Relaxed structures: P63mc InN(0001)A on R-3m GaGeTe(0001)

4 cells of InN(0001)A on 3 of GaGeTe(0001), with [2-1-10] along [10-10]; the film is strained by −0.8% and −0.8% in the plane and +0.7% along its normal. The learned potential PET-MAD placed the film on the substrate, for up to three pairs of terminations. DFT then relaxed up to 6 Å on each side of the interface, with the rest of the substrate held and the rest of the film rigid, and the same atoms of each slab alone.

The interface (12 Ga, 12 Ge, 32 In, 32 N and 12 Te atoms), relaxed in r2SCAN+rVV10:
100
Lattice="0 7.0215 0 -6.0808 -3.5107 0 0 0 57.6" pbc="T T F"
Te -4.046 0.002 7.067
Te -6.073 3.513 7.067
Te -2.019 3.513 7.067
Ga -6.074 1.173 8.323
Ga -2.021 1.173 8.323
Ga -4.047 4.684 8.323
Ge -6.08 1.17 10.746
Ge -2.026 1.17 10.746
Ge -4.053 4.681 10.746
Ge -2.027 -1.17 11.559
Ge -4.054 2.341 11.559
Ge 0 2.341 11.559
Ga -2.027 -1.17 13.983
Ga -4.054 2.341 13.983
Ga 0 2.341 13.983
Te -4.054 0 15.243
Te 0 0 15.243
Te -2.027 3.511 15.243
Te -2.027 -1.17 18.809
Te -4.054 2.341 18.809
Te 0 2.341 18.809
Ga -4.054 0 20.069
Ga 0 0 20.069
Ga -2.027 3.511 20.069
Ge -4.054 0 22.493
Ge 0 0 22.493
Ge -2.027 3.511 22.493
Ge -2.023 1.168 23.205
Ge 0 4.677 23.205
Ge -4.064 -2.335 23.46
Ga -1.974 1.089 25.59
Ga -6.02 1.16 25.589
Ga -3.981 4.636 25.999
Te -4.007 2.077 26.923
Te -1.788 5.925 26.969
Te -0.513 2.634 27.134
N -4.937 -1.876 27.565
In -4.476 -2.023 29.682
In -4.427 1.484 29.848
In -1.407 -0.274 29.86
In -1.386 3.225 29.936
N -3.448 -0.297 30.464
N -0.373 1.456 30.529
N -3.437 3.279 30.45
N -0.371 5.002 30.501
In -3.441 -0.279 32.675
In -0.384 1.471 32.715
In -3.437 3.258 32.676
In -0.383 4.998 32.715
N -4.442 -2.024 33.377
N -1.417 -0.278 33.368
N -4.431 1.491 33.355
N -1.408 3.238 33.355
In -4.445 -2.026 35.552
In -1.404 -0.271 35.552
In -4.445 1.484 35.552
In -1.404 3.24 35.552
N -3.432 -0.271 36.269
N -0.391 1.484 36.269
N -3.432 3.24 36.269
N -0.391 4.995 36.269
In -3.431 -0.271 38.433
In -0.391 1.485 38.433
In -3.431 3.24 38.433
In -0.391 4.995 38.433
N -4.444 -2.026 39.15
N -1.404 -0.271 39.15
N -4.444 1.485 39.15
N -1.404 3.24 39.15
In -4.445 -2.026 41.315
In -1.404 -0.271 41.315
In -4.445 1.484 41.315
In -1.404 3.24 41.315
N -3.432 -0.271 42.031
N -0.391 1.484 42.031
N -3.432 3.24 42.031
N -0.391 4.995 42.031
In -3.431 -0.271 44.196
In -0.391 1.485 44.196
In -3.431 3.24 44.196
In -0.391 4.995 44.196
N -4.444 -2.026 44.912
N -1.404 -0.271 44.912
N -4.444 1.485 44.912
N -1.404 3.24 44.912
In -4.444 -2.029 47.058
In -1.394 -0.291 47.076
In -4.465 1.481 47.076
In -1.394 3.254 47.075
N -3.438 -0.286 47.778
N -0.376 1.482 47.777
N -3.439 3.25 47.778
N -0.39 4.992 47.75
In -3.327 -0.098 49.934
In -0.602 1.477 49.934
In -3.326 3.049 49.933
In -0.391 4.986 49.97
N -1.388 -0.311 50.575
N -4.48 1.475 50.577
N -1.39 3.262 50.582

The strained slab of P63mc InN(0001)A alone (32 In and 32 N atoms), relaxed in r2SCAN+rVV10:
64
Lattice="0 7.0215 0 -6.0808 -3.5107 0 0 0 35.84" pbc="T T F"
N -5.474 -0.282 6.832
In -4.549 -1.884 8.019
In -4.549 1.32 8.019
In -1.243 3.229 8.02
N -3.447 3.229 8.515
In -1.42 -0.282 8.657
N -3.446 -0.282 9.002
N -0.407 1.472 9.002
N -0.407 4.985 9.002
In -3.447 3.229 10.846
In -3.472 -0.281 11.146
In -0.394 1.496 11.146
In -0.394 4.963 11.146
N -4.431 -2.086 11.765
N -1.42 -0.281 11.793
N -4.432 1.524 11.765
N -1.477 3.229 11.765
In -4.46 -2.037 13.94
In -1.42 -0.281 13.94
In -4.46 1.474 13.94
In -1.42 3.23 13.94
N -3.447 -0.281 14.657
N -0.406 1.474 14.657
N -3.447 3.23 14.657
N -0.406 4.985 14.657
In -3.446 -0.281 16.821
In -0.406 1.475 16.821
In -3.446 3.23 16.821
In -0.406 4.985 16.821
N -4.46 -2.036 17.538
N -1.419 -0.281 17.538
N -4.46 1.475 17.538
N -1.419 3.23 17.538
In -4.46 -2.037 19.702
In -1.42 -0.281 19.702
In -4.46 1.474 19.702
In -1.42 3.23 19.702
N -3.447 -0.281 20.419
N -0.406 1.474 20.419
N -3.447 3.23 20.419
N -0.406 4.985 20.419
In -3.446 -0.281 22.584
In -0.406 1.475 22.584
In -3.446 3.23 22.584
In -0.406 4.985 22.584
N -4.46 -2.036 23.3
N -1.419 -0.281 23.3
N -4.46 1.475 23.3
N -1.419 3.23 23.3
In -4.46 -2.039 25.446
In -1.409 -0.301 25.463
In -4.48 1.471 25.463
In -1.409 3.244 25.463
N -0.406 4.982 26.138
N -3.454 -0.296 26.166
N -0.391 1.472 26.165
N -3.454 3.24 26.166
In -3.342 -0.108 28.322
In -0.618 1.467 28.322
In -3.342 3.038 28.32
In -0.406 4.975 28.358
N -1.403 -0.321 28.963
N -4.495 1.465 28.964
N -1.405 3.252 28.969

The interface (12 Ga, 12 Ge, 32 In, 32 N and 12 Te atoms), relaxed in r2SCAN+rVV10:
100
Lattice="0 7.0215 0 -6.0808 -3.5107 0 0 0 60.48" pbc="T T F"
Te -4.046 0.002 7.363
Te -6.073 3.513 7.363
Te -2.019 3.513 7.363
Ga -6.074 1.173 8.62
Ga -2.021 1.173 8.62
Ga -4.047 4.684 8.62
Ge -6.08 1.17 11.043
Ge -2.026 1.17 11.043
Ge -4.053 4.681 11.043
Ge -2.027 -1.17 11.855
Ge -4.054 2.341 11.855
Ge 0 2.341 11.855
Ga -2.027 -1.17 14.28
Ga -4.054 2.341 14.28
Ga 0 2.341 14.28
Te -4.054 0 15.54
Te 0 0 15.54
Te -2.027 3.511 15.54
Te -2.027 -1.17 19.105
Te -4.054 2.341 19.105
Te 0 2.341 19.105
Ga -4.054 0 20.365
Ga 0 0 20.365
Ga -2.027 3.511 20.365
Ge -4.054 0 22.79
Ge 0 0 22.79
Ge -2.027 3.511 22.79
Ge -6.079 1.17 23.601
Ge -2.026 1.17 23.585
Ge -4.052 4.68 23.567
Ga -6.072 1.174 26.046
Ga -2.032 1.174 26.011
Ga -4.049 4.678 25.98
Te -6.065 -1.193 27.27
Te -2.049 -1.169 27.275
Te -4.041 2.369 27.289
In -6.041 -2.137 30.414
In -2.807 -0.569 30.411
In -3.058 2.869 30.42
N -3.97 -2.286 30.808
N -4.017 1.079 30.792
N -1.028 3.1 30.794
N -0.779 6.522 30.79
In -4.007 1.173 32.954
In -0.952 3.039 32.954
In -0.865 6.482 32.952
In -3.969 -2.286 33.067
N -6.008 -2.244 33.682
N -2.912 -0.542 33.682
N -5.995 1.225 33.724
N -2.986 2.949 33.682
In -5.995 -2.286 35.859
In -2.955 -0.53 35.859
In -5.995 1.225 35.859
In -2.955 2.98 35.859
N -3.968 -2.286 36.576
N -0.928 -0.53 36.576
N -3.968 1.225 36.576
N -0.928 2.98 36.576
In -3.968 -2.286 38.741
In -0.928 -0.531 38.741
In -3.968 1.224 38.741
In -0.928 2.98 38.741
N -5.995 -2.286 39.457
N -2.955 -0.531 39.457
N -5.995 1.224 39.457
N -2.955 2.98 39.457
In -5.995 -2.286 41.622
In -2.955 -0.53 41.622
In -5.995 1.225 41.622
In -2.955 2.98 41.622
N -3.968 -2.286 42.338
N -0.928 -0.53 42.338
N -3.968 1.225 42.338
N -0.928 2.98 42.338
In -3.968 -2.286 44.503
In -0.928 -0.531 44.503
In -3.968 1.224 44.503
In -0.928 2.98 44.503
N -5.995 -2.286 45.22
N -2.955 -0.531 45.22
N -5.995 1.224 45.22
N -2.955 2.98 45.22
In -5.99 -2.288 47.403
In -2.957 -0.536 47.403
In -5.995 1.223 47.376
In -2.958 2.983 47.403
N -3.977 1.224 48.05
N -0.923 6.482 48.049
N -3.969 -2.287 48.071
N -0.924 2.986 48.051
In -0.934 -0.524 50.247
In -3.958 1.22 50.248
In -0.936 2.966 50.25
In -3.97 -2.291 50.312
N -5.997 -2.29 50.756
N -2.956 -0.534 50.755
N -2.956 2.973 50.759
N -5.997 1.221 50.941
In -5.992 1.234 53.134

The strained slab of P63mc InN(0001)A alone (32 In and 32 N atoms), relaxed in r2SCAN+rVV10:
64
Lattice="0 7.0215 0 -6.0808 -3.5107 0 0 0 35.84" pbc="T T F"
In -6.047 -2.284 6.567
In -2.924 -0.479 6.566
In -2.918 2.934 6.567
N -3.963 -2.284 6.918
N -4.038 1.229 6.9
N -0.883 3.048 6.9
N -0.888 6.428 6.9
In -4.005 1.227 9.069
In -0.901 3.018 9.068
In -0.902 6.456 9.069
In -3.963 -2.284 9.19
N -6.003 -2.285 9.798
N -2.944 -0.518 9.798
N -5.99 1.227 9.842
N -2.943 2.971 9.798
In -5.989 -2.284 11.977
In -2.949 -0.529 11.977
In -5.989 1.227 11.977
In -2.949 2.982 11.977
N -3.962 -2.284 12.693
N -0.922 -0.528 12.693
N -3.962 1.227 12.693
N -0.922 2.982 12.693
In -3.963 -2.284 14.858
In -0.922 -0.529 14.858
In -3.963 1.226 14.858
In -0.922 2.982 14.858
N -5.99 -2.284 15.575
N -2.949 -0.529 15.575
N -5.99 1.226 15.575
N -2.949 2.982 15.575
In -5.989 -2.284 17.739
In -2.949 -0.529 17.739
In -5.989 1.227 17.739
In -2.949 2.982 17.739
N -3.962 -2.284 18.456
N -0.922 -0.528 18.456
N -3.962 1.227 18.456
N -0.922 2.982 18.456
In -3.963 -2.284 20.62
In -0.922 -0.529 20.62
In -3.963 1.226 20.62
In -0.922 2.982 20.62
N -5.99 -2.284 21.337
N -2.949 -0.529 21.337
N -5.99 1.226 21.337
N -2.949 2.982 21.337
In -5.985 -2.285 23.521
In -2.951 -0.534 23.521
In -5.99 1.225 23.493
In -2.952 2.985 23.521
N -3.964 -2.285 24.188
N -3.972 1.226 24.167
N -0.918 2.989 24.168
N -0.917 6.484 24.166
In -3.965 -2.289 26.429
In -0.928 -0.522 26.364
In -3.952 1.222 26.365
In -0.93 2.968 26.367
N -5.991 -2.288 26.873
N -2.95 -0.532 26.873
N -2.95 2.975 26.876
N -5.991 1.223 27.058
In -5.986 1.236 29.252
